Relaxed structures from a DFT study of a Ga dangling bond (backed by three N) near the interface of SiO2 on the polar faces of GaN

They can include metastable forms and reference structures, such as a clean host or a free molecule. Learned potentials proposed many of the starting structures, and made any amorphous part.

A reaction's end (FGa79H6N75O73Si33, net moment 1 μB), relaxed in r2SCAN:
267
Lattice="11.4786 0 0 -0.4415 11.4701 0 0.483 -0.349 25.1699" pbc="T T T"
N 2.296 8.875 0.432
N 8.456 7.234 0.515
N 4.591 11.141 0.593
N 9.376 4.213 0.696
N 6.246 4.913 0.74
N 3.218 5.763 0.716
N 0.111 6.509 0.714
N 5.409 8.041 0.684
N 1.886 0.492 0.842
N 1.007 3.502 0.844
N 10.708 9.594 0.821
N 7.72 10.382 0.832
N 10.312 1.219 0.9
N 7.193 1.956 0.887
N 4.106 2.757 0.959
Ga 4.069 9.377 1.212
Ga 3.719 0.915 1.338
Ga 8.01 5.463 1.268
Ga 1.874 7.09 1.262
Ga 10.251 7.767 1.254
Ga 7.194 8.579 1.325
Ga 1.026 10.12 1.316
Ga 6.756 0.144 1.373
Ga 8.972 2.462 1.429
Ga 2.759 4.028 1.438
Ga 11.117 4.769 1.36
Ga 4.994 6.232 1.37
Ga 0.562 1.737 1.492
Ga 5.877 3.218 1.519
Ga 9.451 10.919 1.486
N 1.894 7.079 3.244
N 10.248 7.81 3.241
N 4.088 9.351 3.213
N 6.749 0.157 3.333
N 3.68 0.928 3.319
N 11.143 4.759 3.317
N 8.056 5.531 3.256
N 4.982 6.29 3.312
N 7.186 8.57 3.275
N 1.021 10.104 3.276
N 0.582 1.717 3.411
N 8.947 2.476 3.381
N 5.867 3.228 3.432
N 2.764 4.015 3.371
N 9.414 10.881 3.408
Ga 1.913 0.416 3.949
Ga 0.117 6.558 3.902
Ga 8.505 7.297 3.936
Ga 5.409 8.084 3.918
Ga 2.346 8.845 3.926
Ga 10.739 9.576 3.94
Ga 10.285 1.209 4.01
Ga 7.188 1.936 4.003
Ga 4.084 2.715 3.997
Ga 0.995 3.513 3.997
Ga 9.374 4.277 3.963
Ga 6.313 5.033 3.98
Ga 3.211 5.809 3.951
Ga 7.63 10.352 3.96
Ga 4.542 11.114 3.95
N 1.902 0.424 5.898
N 7.175 1.953 5.94
N 4.084 2.732 5.947
N 0.996 3.505 5.93
N 9.375 4.286 5.915
N 6.305 5.041 5.928
N 3.224 5.806 5.901
N 0.126 6.559 5.874
N 8.506 7.315 5.9
N 5.423 8.084 5.891
N 2.351 8.853 5.888
N 10.746 9.595 5.892
N 7.628 10.361 5.912
N 4.545 11.125 5.915
N 10.284 1.207 5.952
Ga 3.656 0.931 6.547
Ga 0.595 1.706 6.546
Ga 8.939 2.493 6.531
Ga 2.756 4.031 6.548
Ga 11.15 4.778 6.542
Ga 1.893 7.07 6.525
Ga 10.275 7.826 6.537
Ga 1.024 10.122 6.544
Ga 9.406 10.865 6.519
Ga 6.754 0.167 6.564
Ga 5.864 3.255 6.557
Ga 8.055 5.548 6.593
Ga 4.983 6.308 6.574
Ga 7.184 8.587 6.561
Ga 4.112 9.346 6.565
N 6.764 0.181 8.522
N 3.657 0.944 8.499
N 0.611 1.698 8.499
N 8.923 2.5 8.46
N 5.86 3.271 8.508
N 2.734 4.046 8.487
N 11.151 4.765 8.494
N 4.989 6.305 8.544
N 1.902 7.073 8.469
N 10.272 7.843 8.49
N 7.189 8.6 8.524
N 4.126 9.35 8.54
N 1.039 10.141 8.504
N 9.418 10.87 8.459
N 8.043 5.548 8.559
Ga 10.27 1.22 8.999
Ga 7.174 1.985 9.139
Ga 4.066 2.768 9.06
Ga 9.381 4.256 9.135
Ga 0.135 6.566 9.085
Ga 2.33 8.838 9.13
Ga 10.758 9.627 9.131
Ga 4.55 11.166 9.124
Ga 1.921 0.434 9.206
Ga 0.994 3.485 9.153
Ga 6.279 5.026 9.25
Ga 3.212 5.807 9.183
Ga 8.511 7.335 9.183
Ga 5.456 8.065 9.206
Ga 7.672 10.382 9.158
N 10.238 1.253 10.878
N 4.019 2.806 10.944
N 0.126 6.569 11.001
N 7.143 1.993 11.096
N 0.939 3.441 11.149
N 9.38 4.237 11.083
N 3.218 5.798 11.116
N 8.502 7.343 11.141
N 2.356 8.846 11.079
N 10.815 9.647 11.087
N 7.739 10.41 11.11
N 4.544 11.185 11.109
N 5.463 8.084 11.227
N 1.955 0.453 11.262
N 6.261 5.006 11.283
Ga 4.113 9.38 11.485
Ga 11.143 4.806 11.585
Ga 10.305 7.859 11.641
Ga 9.54 10.971 11.631
Ga 6.803 0.194 11.716
Ga 3.764 1.091 11.733
Ga 0.457 1.602 11.661
Ga 8.935 2.446 11.695
Ga 5.743 3.162 11.732
Ga 2.728 4.02 11.784
Ga 8.08 5.532 11.753
Ga 1.886 7.06 11.82
Ga 7.253 8.656 11.873
Ga 1.075 10.093 11.893
Ga 4.918 6.297 11.963
O 10.994 0.301 13.149
O 4.885 2.055 13.2
H 2.697 3.917 13.305
F 10.565 7.945 13.398
O 6.66 -0.108 13.464
O 9.006 1.965 13.451
O 11.201 5.326 13.492
O 8.505 5.416 13.499
H 0.262 6.14 13.584
O 1.51 9.809 13.622
O 7.292 8.928 13.67
O 4.796 6.279 13.794
Si 9.871 0.859 14.25
Si 9.781 5.357 14.424
Si 7.062 10.358 14.395
O 8.524 11.057 14.709
Si 4.952 2.406 14.81
O 3.113 8 14.81
O 6.107 3.572 14.894
Si 2.389 9.452 14.903
O 3.587 10.557 14.944
Si 3.901 6.612 15.099
O 9.898 3.97 15.197
O 3.489 2.911 15.294
O 2.742 5.458 15.302
O 10.643 1.506 15.521
O 9.879 6.57 15.478
O 0.913 3.47 15.745
O 6.129 10.254 15.732
O 5.371 1.173 15.753
Si 2.448 3.985 15.92
O 7.49 5.712 16.034
Si 4.734 11.044 15.983
Si 10.864 3.019 16.065
Si 6.816 4.217 16.21
O 1.551 9.497 16.274
O 4.762 6.73 16.515
Si 8.647 6.798 16.496
O 8.296 8.383 16.62
O 7.852 3.148 16.829
O 10.525 9.84 16.867
O 5.619 4.404 17.289
O 2.653 4.063 17.496
Si 0.524 9.547 17.494
Si 9.05 9.554 17.479
O 4.197 10.749 17.479
O 10.338 3.133 17.611
O 8.111 10.861 17.693
Si 5.263 5.891 17.842
O 9.144 6.362 17.968
Si 8.787 3.07 18.159
O 0.542 8.131 18.308
O 0.962 10.755 18.505
O 6.603 6.363 18.681
O 8.529 1.692 18.939
Si 2.746 4.816 18.902
O 4.058 5.777 18.909
Si 4.843 -0.251 19.015
Si 7.986 0.177 19.017
O 9.385 9.081 19
O 6.398 0.141 19.144
Si 8.116 5.88 19.123
O 8.329 4.266 19.171
O 1.448 5.743 19.16
O 3.993 1.109 19.277
Si 0.981 7.231 19.587
O 2.885 3.605 19.939
Si 1.186 -0.195 20.034
O 3.972 9.984 19.996
O 1.649 1.337 20.287
Si 3.122 2.051 20.28
O 2.252 7.954 20.276
Si 9.441 10.009 20.337
O 8.113 10.918 20.354
O 10.667 11.061 20.394
O 8.562 6.553 20.518
O 11.216 7.024 20.628
Si 2.832 9.311 20.944
O 1.618 10.375 21.047
Si 9.776 7.291 21.307
O 9.546 8.886 21.475
O 3.958 2.179 21.654
O 5.346 0.036 22.322
O 3.238 8.916 22.472
Si 4.838 1.478 22.795
O 9.679 6.73 22.85
O 5.741 8.968 23.395
O 4.912 4.468 23.511
O 11.076 4.583 23.538
O 1.102 7.669 23.512
O 6.056 2.244 23.552
O 9.774 2.237 23.616
O 8.363 4.418 23.623
O 2.326 5.069 23.556
O 1.125 1.209 23.721
O 6.984 6.576 23.657
O 7.791 -0.234 23.79
O 4.289 6.917 23.796
O 8.338 8.65 23.811
Si 2.278 8.715 23.782
Ga 5.605 10.707 23.769
O 9.918 10.669 23.811
O 3.706 1.049 23.946
Ga 0.754 5.914 23.923
Si 8.537 7.065 23.946
O 1.647 10.221 23.865
Si 9.792 3.778 24.041
Ga 6.604 4.013 23.959
Ga 10.86 0.91 24.096
Si 3.777 5.396 24.089
Si 5.743 7.572 24.083
Si 8.452 10.185 24.229
Si 2.315 0.299 24.252
H 7.648 1.577 25.03
H 1.501 3.105 24.99
H 11.136 9.362 24.973
H 4.662 2.438 25.113

A reaction's end (FGa79H6N75O73Si33, net moment 1 μB), relaxed in r2SCAN:
267
Lattice="11.4786 0 0 -0.4415 11.4701 0 0.483 -0.349 25.1699" pbc="T T T"
N 2.3 8.878 0.436
N 8.463 7.237 0.507
N 4.598 11.141 0.595
N 9.382 4.216 0.699
N 6.251 4.914 0.742
N 3.223 5.765 0.719
N 0.118 6.511 0.72
N 5.414 8.041 0.686
N 1.892 0.493 0.846
N 10.714 9.596 0.824
N 7.727 10.379 0.826
N 10.317 1.22 0.903
N 7.2 1.957 0.887
N 1.012 3.505 0.85
N 4.111 2.759 0.96
Ga 4.074 9.378 1.217
Ga 3.725 0.917 1.341
Ga 8.016 5.466 1.269
Ga 1.88 7.092 1.27
Ga 10.257 7.769 1.258
Ga 7.201 8.579 1.326
Ga 1.031 10.123 1.324
Ga 6.765 0.143 1.373
Ga 8.978 2.465 1.434
Ga 2.765 4.03 1.446
Ga 11.122 4.772 1.369
Ga 4.998 6.233 1.375
Ga 0.567 1.739 1.497
Ga 5.883 3.219 1.522
Ga 9.456 10.92 1.489
N 10.255 7.812 3.245
N 4.093 9.352 3.215
N 6.757 0.158 3.331
N 3.686 0.93 3.319
N 11.149 4.764 3.324
N 8.062 5.535 3.257
N 4.986 6.29 3.314
N 1.899 7.081 3.25
N 7.193 8.572 3.274
N 1.026 10.106 3.282
N 0.588 1.72 3.415
N 8.954 2.479 3.383
N 5.873 3.229 3.433
N 2.77 4.018 3.377
N 9.42 10.882 3.41
Ga 0.123 6.562 3.913
Ga 8.51 7.3 3.941
Ga 5.418 8.085 3.92
Ga 2.352 8.847 3.934
Ga 10.744 9.577 3.947
Ga 1.92 0.419 3.954
Ga 10.291 1.21 4.014
Ga 7.194 1.936 4.005
Ga 4.09 2.716 4.001
Ga 1.001 3.515 4.003
Ga 9.379 4.28 3.968
Ga 6.319 5.035 3.983
Ga 3.216 5.813 3.961
Ga 7.636 10.352 3.966
Ga 4.549 11.117 3.95
N 1.908 0.427 5.901
N 7.181 1.955 5.938
N 4.09 2.733 5.949
N 1.001 3.508 5.936
N 9.382 4.29 5.92
N 6.311 5.044 5.93
N 3.228 5.812 5.913
N 0.133 6.566 5.887
N 8.513 7.319 5.904
N 5.434 8.085 5.887
N 2.356 8.854 5.896
N 10.751 9.597 5.899
N 7.635 10.362 5.915
N 4.553 11.129 5.908
N 10.291 1.208 5.954
Ga 8.945 2.493 6.532
Ga 2.764 4.031 6.55
Ga 11.157 4.784 6.547
Ga 1.9 7.077 6.545
Ga 10.277 7.831 6.548
Ga 9.412 10.867 6.527
Ga 6.759 0.169 6.569
Ga 3.665 0.93 6.554
Ga 0.601 1.708 6.551
Ga 5.871 3.257 6.559
Ga 8.06 5.553 6.596
Ga 4.993 6.315 6.58
Ga 7.189 8.589 6.574
Ga 4.124 9.35 6.562
Ga 1.03 10.127 6.551
N 6.772 0.181 8.519
N 3.665 0.939 8.5
N 0.614 1.705 8.502
N 8.93 2.501 8.456
N 5.867 3.273 8.508
N 2.742 4.043 8.49
N 11.159 4.778 8.501
N 4.997 6.313 8.548
N 1.907 7.082 8.506
N 10.269 7.848 8.509
N 7.193 8.6 8.533
N 4.142 9.353 8.514
N 1.044 10.149 8.51
N 9.43 10.871 8.467
N 8.047 5.555 8.559
Ga 10.274 1.223 9.005
Ga 7.181 1.984 9.139
Ga 4.076 2.759 9.061
Ga 9.385 4.258 9.13
Ga 0.12 6.572 9.086
Ga 2.373 8.882 9.13
Ga 10.767 9.632 9.148
Ga 1.929 0.443 9.208
Ga 0.998 3.49 9.161
Ga 6.285 5.029 9.25
Ga 3.238 5.791 9.16
Ga 8.504 7.337 9.204
Ga 5.447 8.087 9.249
Ga 7.678 10.384 9.159
Ga 4.557 11.146 9.155
N 10.243 1.255 10.886
N 4.019 2.813 10.945
N 0.13 6.593 11.05
N 7.158 2.001 11.095
N 0.948 3.446 11.138
N 9.389 4.245 11.053
N 3.219 5.8 11.144
N 2.384 8.876 11.077
N 10.82 9.646 11.113
N 7.747 10.41 11.109
N 4.556 11.183 11.09
N 8.52 7.328 11.178
N 5.484 8.076 11.213
N 1.959 0.457 11.27
N 6.256 5.001 11.278
Ga 1.907 7.104 11.436
Ga 9.539 10.978 11.646
Ga 6.789 0.192 11.688
Ga 3.791 1.074 11.711
Ga 0.463 1.612 11.661
Ga 8.942 2.465 11.691
Ga 5.747 3.158 11.729
Ga 11.145 4.788 11.657
Ga 10.297 7.877 11.674
Ga 2.723 3.997 11.799
Ga 8.079 5.501 11.754
Ga 7.24 8.659 11.868
Ga 4.151 9.397 11.898
Ga 1.098 10.102 11.896
Ga 4.957 6.33 11.964
O 10.98 0.324 13.168
O 4.883 2.053 13.195
H 2.7 3.933 13.319
O 11.144 5.216 13.431
O 6.708 -0.035 13.456
O 9.071 2.086 13.475
O 8.437 5.244 13.516
F 10.35 8.169 13.494
O 1.411 9.709 13.64
O 7.353 8.98 13.666
O 4.813 6.263 13.797
Si 9.874 0.923 14.261
Si 9.816 5.204 14.299
Si 7.072 10.407 14.385
H 9.991 7.47 14.588
O 8.516 11.133 14.743
Si 4.944 2.38 14.802
O 3.072 7.944 14.786
O 6.107 3.537 14.907
Si 2.364 9.405 14.886
O 3.53 10.537 14.965
Si 3.911 6.592 15.095
O 9.769 6.677 15.244
O 3.481 2.882 15.289
O 2.772 5.431 15.313
O 10.642 1.573 15.533
O 9.911 4.135 15.467
O 5.347 1.145 15.749
O 6.109 10.249 15.7
O 0.931 3.473 15.831
Si 2.475 3.97 15.941
O 7.476 5.7 15.981
Si 4.705 11.019 15.974
Si 10.885 3.046 16.158
Si 6.825 4.188 16.206
O 1.541 9.427 16.274
Si 8.576 6.806 16.437
O 4.773 6.735 16.513
O 8.292 8.394 16.582
O 7.869 3.139 16.845
O 10.526 9.807 16.862
O 5.649 4.409 17.297
O 2.742 4.052 17.509
Si 0.531 9.525 17.498
Si 9.046 9.558 17.474
O 4.195 10.721 17.481
O 10.359 3.058 17.707
O 8.115 10.866 17.697
Si 5.29 5.899 17.834
O 9.182 6.326 17.848
Si 8.79 3.048 18.188
O 0.534 8.125 18.337
O 0.975 10.75 18.482
O 6.661 6.395 18.618
Si 2.798 4.813 18.91
O 4.113 5.776 18.931
Si 4.836 -0.264 19.012
Si 7.977 0.162 19.034
O 8.484 1.689 18.98
O 9.363 9.058 18.987
O 1.492 5.739 19.135
Si 8.168 5.891 19.062
O 6.393 0.105 19.151
O 8.354 4.282 19.162
O 4.003 1.108 19.266
Si 1.013 7.214 19.595
Si 1.19 -0.203 20.014
O 2.902 3.603 19.953
O 3.962 9.985 20.005
O 1.663 1.324 20.277
Si 3.134 2.044 20.278
O 2.283 7.935 20.281
Si 9.45 9.996 20.323
O 10.661 11.065 20.341
O 8.623 6.583 20.438
O 8.113 10.89 20.36
O 11.261 6.985 20.645
Si 2.829 9.304 20.952
O 1.593 10.347 21.033
Si 9.814 7.282 21.295
O 9.606 8.88 21.459
O 3.966 2.163 21.653
O 5.355 0.03 22.327
O 3.236 8.921 22.48
Si 4.847 1.471 22.799
O 9.664 6.714 22.825
O 5.75 8.966 23.395
O 4.917 4.467 23.514
O 11.077 4.593 23.54
O 1.102 7.67 23.518
O 6.062 2.243 23.552
O 9.784 2.242 23.615
O 8.366 4.416 23.625
O 2.332 5.068 23.557
O 1.132 1.214 23.724
O 6.987 6.579 23.655
O 7.799 -0.235 23.787
O 4.293 6.917 23.797
Si 2.276 8.718 23.793
O 8.359 8.653 23.792
Ga 5.613 10.704 23.776
O 9.927 10.675 23.806
O 3.713 1.046 23.948
Ga 0.763 5.913 23.932
Si 8.541 7.067 23.938
O 1.645 10.224 23.867
Si 9.797 3.781 24.045
Ga 6.608 4.011 23.964
Ga 10.868 0.914 24.102
Si 3.782 5.396 24.093
Si 5.746 7.571 24.087
Si 8.462 10.186 24.225
Si 2.319 0.301 24.257
H 7.656 1.579 25.03
H 1.507 3.108 24.996
H 11.144 9.364 24.976
H 4.665 2.442 25.115

A reaction's end (FGa79H6N75O73Si33, net moment 1 μB), relaxed in r2SCAN:
267
Lattice="11.4786 0 0 -0.4415 11.4701 0 0.483 -0.349 25.1699" pbc="T T T"
N 2.313 8.866 0.436
N 8.471 7.22 0.512
N 4.607 11.13 0.6
N 9.391 4.201 0.699
N 6.26 4.901 0.744
N 3.234 5.752 0.718
N 0.127 6.498 0.716
N 5.423 8.029 0.686
N 1.9 0.479 0.848
N 1.022 3.489 0.848
N 10.721 9.581 0.826
N 7.734 10.371 0.84
N 10.326 1.206 0.905
N 7.208 1.943 0.894
N 4.121 2.743 0.965
Ga 4.084 9.365 1.216
Ga 3.732 0.902 1.343
Ga 8.025 5.45 1.268
Ga 1.89 7.079 1.264
Ga 10.264 7.753 1.254
Ga 7.21 8.566 1.324
Ga 1.041 10.107 1.319
Ga 6.771 0.13 1.38
Ga 8.987 2.45 1.434
Ga 2.774 4.016 1.439
Ga 11.132 4.758 1.362
Ga 5.009 6.221 1.373
Ga 0.576 1.724 1.496
Ga 5.891 3.205 1.523
Ga 9.466 10.907 1.492
N 1.908 7.064 3.247
N 10.262 7.794 3.244
N 4.104 9.334 3.219
N 6.764 0.138 3.341
N 3.693 0.91 3.325
N 11.157 4.742 3.32
N 8.07 5.514 3.257
N 4.997 6.274 3.316
N 7.201 8.554 3.276
N 1.035 10.088 3.281
N 0.595 1.699 3.416
N 8.962 2.458 3.386
N 5.88 3.21 3.436
N 2.777 3.998 3.372
N 9.428 10.864 3.415
Ga 0.131 6.541 3.904
Ga 8.517 7.279 3.935
Ga 5.427 8.068 3.924
Ga 2.362 8.83 3.928
Ga 10.753 9.558 3.943
Ga 1.927 0.399 3.955
Ga 10.3 1.191 4.016
Ga 7.201 1.917 4.006
Ga 4.096 2.698 3.998
Ga 1.009 3.495 3.998
Ga 9.386 4.26 3.965
Ga 6.328 5.015 3.981
Ga 3.226 5.792 3.952
Ga 7.644 10.331 3.968
Ga 4.556 11.097 3.956
N 1.913 0.404 5.907
N 7.186 1.928 5.942
N 4.093 2.71 5.949
N 1.008 3.483 5.931
N 9.384 4.265 5.917
N 6.319 5.019 5.929
N 3.238 5.784 5.901
N 0.139 6.539 5.877
N 8.517 7.293 5.898
N 5.445 8.066 5.898
N 2.368 8.836 5.893
N 10.761 9.575 5.898
N 7.644 10.335 5.924
N 4.56 11.104 5.922
N 10.3 1.185 5.96
Ga 8.95 2.469 6.531
Ga 11.16 4.753 6.54
Ga 1.91 7.052 6.521
Ga 10.281 7.804 6.531
Ga 1.038 10.101 6.549
Ga 9.422 10.843 6.527
Ga 6.769 0.142 6.57
Ga 3.669 0.91 6.552
Ga 0.608 1.688 6.556
Ga 5.874 3.232 6.555
Ga 2.766 4.009 6.551
Ga 8.067 5.53 6.598
Ga 4.998 6.288 6.571
Ga 7.207 8.559 6.582
Ga 4.131 9.325 6.57
N 6.782 0.147 8.53
N 3.668 0.917 8.504
N 0.623 1.681 8.514
N 8.931 2.465 8.456
N 5.865 3.241 8.503
N 2.74 4.021 8.491
N 11.154 4.738 8.488
N 5.003 6.286 8.536
N 1.922 7.055 8.462
N 10.271 7.819 8.484
N 4.15 9.326 8.546
N 1.052 10.117 8.519
N 9.438 10.841 8.473
N 8.049 5.53 8.562
N 7.224 8.562 8.554
Ga 10.282 1.196 9.008
Ga 0.138 6.549 9.048
Ga 7.181 1.958 9.137
Ga 4.072 2.742 9.067
Ga 9.377 4.228 9.124
Ga 2.355 8.82 9.126
Ga 10.765 9.572 9.124
Ga 4.564 11.143 9.13
Ga 1.932 0.417 9.218
Ga 0.997 3.473 9.171
Ga 6.28 4.998 9.241
Ga 3.233 5.779 9.168
Ga 8.546 7.294 9.249
Ga 5.482 8.037 9.215
Ga 7.694 10.35 9.172
N 10.246 1.245 10.888
N 0.165 6.547 10.925
N 4.01 2.782 10.95
N 7.136 1.96 11.091
N 9.352 4.205 11.053
N 3.236 5.778 11.1
N 2.396 8.825 11.085
N 10.913 9.798 11.07
N 7.768 10.372 11.128
N 4.553 11.16 11.114
N 0.936 3.432 11.186
N 8.537 7.251 11.22
N 5.506 8.057 11.236
N 1.976 0.45 11.281
N 6.215 4.964 11.252
Ga 4.159 9.35 11.496
Ga 11.117 4.789 11.589
Ga 1.89 7.025 11.637
Ga 6.816 0.163 11.714
Ga 0.463 1.59 11.685
Ga 8.923 2.436 11.687
Ga 5.736 3.132 11.733
Ga 9.533 10.984 11.673
Ga 3.786 1.075 11.758
Ga 2.735 4.012 11.803
Ga 8.013 5.438 11.775
Ga 7.306 8.61 11.907
Ga 1.162 10.092 11.925
Ga 4.924 6.278 11.976
Ga 10.327 7.436 12.021
H 10.479 8.64 12.999
O 10.637 5.788 13.119
O 10.969 0.321 13.181
O 4.889 2.043 13.214
H 2.744 3.945 13.325
O 8.965 1.982 13.446
F 1.623 6.883 13.373
O 6.655 -0.15 13.455
O 8.152 5.215 13.564
O 7.369 8.93 13.7
O 1.534 9.787 13.651
O 4.799 6.348 13.795
Si 9.843 0.908 14.268
Si 9.561 5.439 14.293
Si 7.071 10.356 14.416
O 8.508 11.104 14.749
Si 4.953 2.416 14.826
O 6.062 3.615 14.9
O 3.271 8.12 14.97
Si 2.423 9.492 14.951
O 3.55 10.676 14.975
O 10.031 4.143 15.091
Si 3.953 6.665 15.141
O 3.491 2.897 15.321
O 9.612 6.75 15.252
O 2.849 5.48 15.391
O 10.623 1.617 15.494
O 0.962 3.518 15.703
O 6.109 10.249 15.729
O 5.436 1.204 15.769
Si 10.897 3.139 16
Si 2.49 4.01 15.951
Si 4.742 11.084 15.997
O 7.395 5.775 16.059
Si 6.786 4.256 16.205
O 1.53 9.55 16.286
Si 8.539 6.894 16.442
O 4.84 6.754 16.544
O 8.209 8.476 16.651
O 7.897 3.224 16.759
O 10.501 9.856 16.867
O 5.63 4.397 17.337
O 10.366 3.252 17.542
O 2.632 4.037 17.54
Si 0.503 9.581 17.504
Si 9.024 9.611 17.495
O 4.227 10.794 17.501
O 8.105 10.932 17.699
Si 5.289 5.901 17.867
O 9.141 6.43 17.873
Si 8.824 3.144 18.097
O 0.537 8.164 18.312
O 0.929 10.79 18.519
O 6.623 6.391 18.703
O 8.571 1.769 18.889
Si 2.753 4.836 18.922
O 4.067 5.793 18.914
Si 4.869 -0.191 19.032
Si 8.004 0.266 19.018
O 9.374 9.146 19.015
O 8.377 4.328 19.121
Si 8.159 5.937 19.073
O 6.415 0.242 19.164
O 1.463 5.781 19.173
O 3.993 1.153 19.288
Si 1.007 7.276 19.588
O 2.894 3.648 19.989
O 4.013 10.037 20.014
Si 1.193 -0.16 20.052
O 2.289 8.005 20.249
O 1.651 1.375 20.301
Si 3.125 2.087 20.3
Si 9.439 10.066 20.357
O 8.134 11.011 20.359
O 10.684 11.091 20.448
O 8.624 6.598 20.465
O 11.257 7.098 20.653
Si 2.864 9.351 20.942
O 1.652 10.417 21.05
Si 9.799 7.338 21.301
O 9.525 8.926 21.484
O 3.965 2.184 21.676
O 5.367 0.038 22.328
O 3.254 8.929 22.47
Si 4.85 1.475 22.805
O 9.685 6.742 22.831
O 5.751 8.962 23.4
O 4.932 4.47 23.509
O 11.083 4.585 23.54
O 1.128 7.656 23.511
O 6.066 2.24 23.569
O 9.79 2.231 23.618
O 8.379 4.416 23.63
O 2.341 5.052 23.561
O 1.139 1.2 23.729
O 6.993 6.567 23.654
O 7.806 -0.241 23.798
O 4.296 6.914 23.798
O 8.343 8.641 23.824
Si 2.298 8.708 23.779
Ga 5.619 10.702 23.773
O 9.932 10.659 23.821
Ga 0.773 5.905 23.923
Si 8.548 7.055 23.94
O 1.652 10.208 23.873
O 3.721 1.032 23.955
Si 9.807 3.771 24.044
Ga 6.619 4.009 23.963
Ga 10.873 0.9 24.099
Si 3.791 5.388 24.09
Si 5.753 7.564 24.084
Si 8.465 10.176 24.237
Si 2.327 0.286 24.257
H 7.662 1.563 25.037
H 1.515 3.09 24.993
H 11.151 9.352 24.979
H 4.681 2.422 25.119
